Relaxed surfaces of MoIn2O6 (P321)

Miller indices refer to the conventional cell with roughly a = 8.9 Å, c = 4.8 Å. A slab's termination, or an adsorbate's site, needn't be the most stable one. Unless it was free, the lattice is the bulk crystal's, which may come from another functional.

A (11-21) slab (24 In, 12 Mo and 72 O atoms), relaxed in r2SCAN+rVV10 with the first 44 atoms held:
108
Lattice="10.0772 0 0 -1.6047 9.9486 0 0 0 27.3326" pbc="T T F"
Mo 7.33 0.719 11.328
O 3.888 6.047 11.302
Mo -0.462 7.346 11.322
O 2.621 2.141 11.497
O -0.771 5.458 11.493
O 5.153 8.863 11.618
In 7.494 4.37 11.734
In 3.121 8.094 11.734
O 1.282 6.964 12.012
In 0.831 0.976 12.135
O 5.351 3.864 12.076
O 8.935 0.19 12.241
In 4.56 1.933 12.266
In 1.182 4.809 12.266
In 6.849 8.042 12.698
O 6.373 6.002 12.756
O 2.395 9.813 12.756
O 0.252 2.942 12.867
O 6.552 1.331 12.974
Mo 4.579 5.376 12.953
O -1.117 7.709 13.084
O 2.963 4.417 13.299
O 3.985 7.098 13.53
O 7.929 3.853 13.802
O 1.617 0.368 14.016
O 0.27 5.15 14.238
O 3.895 1.927 14.334
Mo 3.432 0.085 14.578
Mo -0.458 3.407 14.584
O 6.178 8.735 14.559
O 1.518 8.146 14.749
O 4.911 4.829 14.753
O 9.047 1.602 14.874
In 7.015 0.834 14.99
In -0.294 7.058 14.99
O 7.64 6.552 15.332
O 3.572 9.652 15.269
In 3.121 3.664 15.391
O 1.147 2.878 15.497
In 6.849 4.621 15.522
In 3.472 7.497 15.522
In 0.666 0.782 15.954
O 6.289 2.552 16.013
O 8.662 8.69 16.013
O 6.17 4.62 6.943
O 1.628 8.333 7.354
O 3.99 9.7 7.65
O 7.78 6.532 7.944
O 7.224 2.584 8.108
O 1.618 3.312 8.107
Mo 7.382 4.797 8.13
O 9.187 4.187 8.22
O 2.786 6.183 8.222
Mo 3.192 8.187 8.215
O 8.335 9.702 8.179
In 5.435 1.662 8.622
O 4.963 7.352 8.643
In 0.874 5.328 8.674
O 3.035 1.027 8.804
In 9.001 1.777 8.795
In 0.18 9.224 8.76
In 6.928 8.246 8.908
O 4.151 3.265 9.241
In 4.356 5.344 9.392
O 0.061 7.13 9.433
O 7.763 0.175 9.552
Mo 2.293 2.562 9.573
O 6.531 4.885 9.753
O 2.605 8.635 9.799
O 0.617 1.765 10.012
O 1.841 4.412 10.315
O 5.563 1.107 10.602
O 7.766 7.573 10.746
O 8.018 2.421 10.884
O -0.085 9.17 10.955
O 8.851 4.041 16.186
O 2.592 5.655 16.165
Mo 6.857 8.053 16.211
O 2.73 0.41 16.33
O 5.272 7.091 16.526
O 6.249 9.797 16.794
O 0.174 6.52 17.044
O 3.95 2.875 17.142
O 6.172 4.6 17.544
O 2.61 7.923 17.538
O 0.081 1.697 17.817
Mo 5.854 2.644 17.952
Mo 1.875 6.188 17.983
O 7.196 7.692 18.014
In 1.912 9.795 18.216
O 5.502 0.73 18.263
In 9.187 3.908 18.277
O 1.177 4.305 18.282
O 7.557 2.5 18.523
In 5.459 6.2 18.598
O 3.41 5.432 18.788
In -0.943 7.241 18.769
In 5.642 9.516 18.81
In 2.924 3.325 18.904
O -0.173 9.171 18.913
O 2.546 1.339 19.312
O 8.355 5.458 19.289
Mo 0.499 0.906 19.38
O 5.031 3.196 19.439
O 1.121 6.82 19.442
O 4.921 7.836 19.621
O 9.058 0.024 19.775
O 0.467 2.186 20.515

A (10-10) slab (12 In, 6 Mo and 36 O atoms), relaxed in r2SCAN+rVV10:
54
Lattice="4.8031 0 0 0 8.8589 0 0 0 30.5187" pbc="T T F"
O 3.785 0.121 7.08
O 1.395 7.767 7.582
O 1.758 1.732 8.099
Mo 2.595 0.113 8.258
In 0.353 6.912 9.086
O 3.249 7.372 9.382
In 2.629 2.917 9.572
O 3.857 4.547 9.723
O 3.568 1.102 9.774
O 1.233 5.558 10.424
O 1.123 8.418 10.39
O 1.052 2.881 10.868
In 0.053 1.003 11.431
Mo 4.792 4.415 11.366
In 2.449 7.12 11.359
O 3.659 2.979 11.933
O 3.788 5.742 12.243
O 3.514 8.6 12.485
O 1.028 4.565 12.976
O 1.307 1.269 13.173
O 1.35 7.421 13.275
In 2.377 3.085 13.604
Mo 2.412 8.805 14.032
In 0.01 6.044 14.276
O 3.49 1.453 14.566
O 3.45 4.472 14.886
O 3.518 7.581 14.997
O 1.285 3.151 15.522
O 1.353 0.043 15.633
O 1.313 5.882 15.952
In 4.793 1.614 16.243
Mo 2.391 4.376 16.486
In 2.426 7.515 16.915
O 3.453 2.991 17.244
O 3.496 5.699 17.346
O 3.776 0.136 17.543
O 1.289 4.171 18.034
O 1.015 1.313 18.275
O 1.144 7.408 18.586
In 4.75 5.433 19.087
In 2.355 2.691 19.159
Mo 0.011 8.845 19.153
O 3.751 7.31 19.65
O 3.57 1.129 20.094
O 3.68 3.989 20.129
O 1.235 5.531 20.744
O 0.946 0.117 20.796
In 2.174 7.346 20.947
O 1.554 2.943 21.137
In 4.45 2.482 21.433
Mo 2.208 4.543 22.26
O 3.045 6.162 22.42
O 3.408 3.337 22.937
O 1.018 4.551 23.439

A (10-11) slab (18 In, 9 Mo and 54 O atoms), relaxed in r2SCAN+rVV10 with the first 32 atoms held:
81
Lattice="8.8589 0 0 4.4295 9.0515 0 0 0 26.8501" pbc="T T F"
O 3.096 4.344 11.406
In 6.298 6.372 11.412
O 11.955 8.4 11.418
O 5.825 8.491 11.361
O 5.825 4.253 11.463
O 8.655 8.406 11.706
In 2.771 1.029 11.923
In 10.14 4.492 12.589
O 1.236 2.295 12.675
O 4.368 2.294 12.688
Mo 4.429 4.207 12.773
O 7.384 1.945 12.894
O 4.668 6.11 12.865
O 10.319 6.562 12.861
O 7.603 6.263 13.048
Mo 8.859 7.646 13.447
In 12.176 7.646 13.447
O 7.603 9.029 13.847
O 0.239 0.13 14.03
O 2.955 4.296 14
O 10.319 8.73 14.034
Mo 8.859 2.034 14.122
O 5.665 3.946 14.22
O 8.797 3.946 14.206
In 5.71 1.749 14.306
In 7.201 5.211 14.972
O 8.655 6.886 15.189
O 1.396 1.988 15.432
O 7.525 1.897 15.489
O 5.825 6.801 15.534
O 11.955 6.892 15.477
In 6.298 8.92 15.483
O 6.055 6.201 6.941
O 5.741 2.226 7.238
O 3.054 1.813 7.41
In 6.126 4.319 7.523
O 8.764 5.981 7.645
In 7.144 7.549 8.02
Mo 4.513 1.718 8.445
O 8.828 8.837 8.45
O 5.664 8.922 8.56
O 10.418 4.052 8.691
In 1.457 1.985 8.814
O 4.559 3.773 8.757
O 7.674 3.765 8.831
O 11.868 8.301 8.863
Mo 8.925 5.153 9.182
In 3.284 5.157 9.513
O 7.655 6.484 9.826
O 10.37 6.242 9.943
O 4.766 6.621 9.88
O 5.771 1.436 9.957
O 3.143 1.809 10.006
Mo 4.353 8.527 9.983
O 8.774 1.419 10.099
In 10.096 8.33 10.167
In 7.242 2.72 10.834
O 8.727 4.302 11.049
In 2.871 3.469 15.937
O 4.339 1.923 16.031
In 10.145 6.975 16.686
O 4.431 4.786 16.759
Mo 4.346 6.655 16.846
O 7.383 4.281 16.851
O 10.321 4.715 16.939
O 4.827 8.59 17.102
O 7.621 8.922 17.062
O 10.384 9.031 17.169
In 7.83 1.029 17.377
Mo 4.538 1.121 17.872
Mo 8.767 4.255 18.008
O 9.23 2.534 18.085
O 11.957 6.901 18.056
O 8.928 6.29 18.229
O 6.274 2.063 18.365
In 5.701 4.083 18.366
O 5.724 6.215 18.442
O 3.957 2.717 18.5
In 7.305 7.499 18.542
O 4.04 0.102 19.281
O 7.784 4.39 19.472

A (01-11) slab (18 In, 9 Mo and 54 O atoms), relaxed in r2SCAN+rVV10 with the first 31 atoms held:
81
Lattice="8.8589 0 0 -4.4295 9.0515 0 0 0 26.6812" pbc="T T F"
O -2.955 7.058 11.024
O 1.256 2.304 11.144
In 1.658 0.114 11.249
O 4.191 2.402 11.361
In 2.561 3.823 11.76
O 4.191 5.244 12.16
In 1.658 7.532 12.272
O 1.256 5.342 12.377
O 5.904 0.588 12.497
O -1.46 5.043 12.565
O 0.062 0.25 12.722
O 3.194 0.237 12.716
In 7.578 1.943 12.937
Mo 4.429 1.653 13.113
O 3.034 2.852 13.644
O 5.763 2.943 13.588
O 0.204 3.199 13.719
Mo 0 5.097 13.796
In 5.542 5.097 13.796
O 0.204 6.996 13.873
O 3.034 7.343 13.948
O -3.096 7.252 14.004
Mo 4.429 8.542 14.479
In -1.281 8.252 14.655
O 4.491 0.893 14.87
O 7.623 0.906 14.876
O -1.46 5.151 15.027
O 1.474 0.556 15.095
O 1.256 4.852 15.215
In 1.658 2.663 15.32
O 4.191 4.951 15.432
O -0.687 8.969 7.309
In 2.866 1.703 8.12
O 1.279 3.016 8.146
O 4.362 2.98 8.098
O 1.569 7.095 8.149
O 7.47 2.524 8.436
In 1.595 5.088 8.526
O -0.946 6.558 8.549
O 4.372 6.734 8.726
Mo -0.122 8.111 8.773
In 3.082 8.385 9.064
O 5.754 0.376 9.223
O 0.276 0.659 9.432
O 3.022 0.248 9.647
Mo -0.102 2.526 9.612
In 5.552 2.533 9.662
O 0.167 4.405 9.911
O 3.056 4.772 9.931
O 5.864 4.707 9.988
Mo 4.535 5.947 10.337
In -1.203 5.816 10.628
O 0.154 7.421 10.71
O 7.375 2.453 10.918
O 3.226 7.426 10.911
In 2.532 6.411 15.813
In 6.014 0.924 16.323
O 4.213 7.81 16.262
O 5.953 3.09 16.701
O -1.311 7.622 16.659
O 1.283 7.876 16.679
O 3.148 2.772 16.76
O 0.074 2.88 16.868
In -1.352 4.593 16.965
Mo 4.46 4.169 17.205
O 3.084 5.5 17.669
O 5.748 5.527 17.716
In -3.122 7.667 17.665
O 0.094 5.642 17.849
O 7.479 0.771 17.928
O 4.621 0.526 18.206
Mo 0.073 7.664 18.23
Mo -0.178 1.951 18.409
O 1.224 0.594 18.555
In 3.048 1.765 18.656
O 4.258 3.534 18.889
In 1.647 4.979 19.024
O -1.453 7.632 19.142
O -1.073 3.007 19.418
O 1.521 2.985 19.375
O 1.246 7.05 19.461
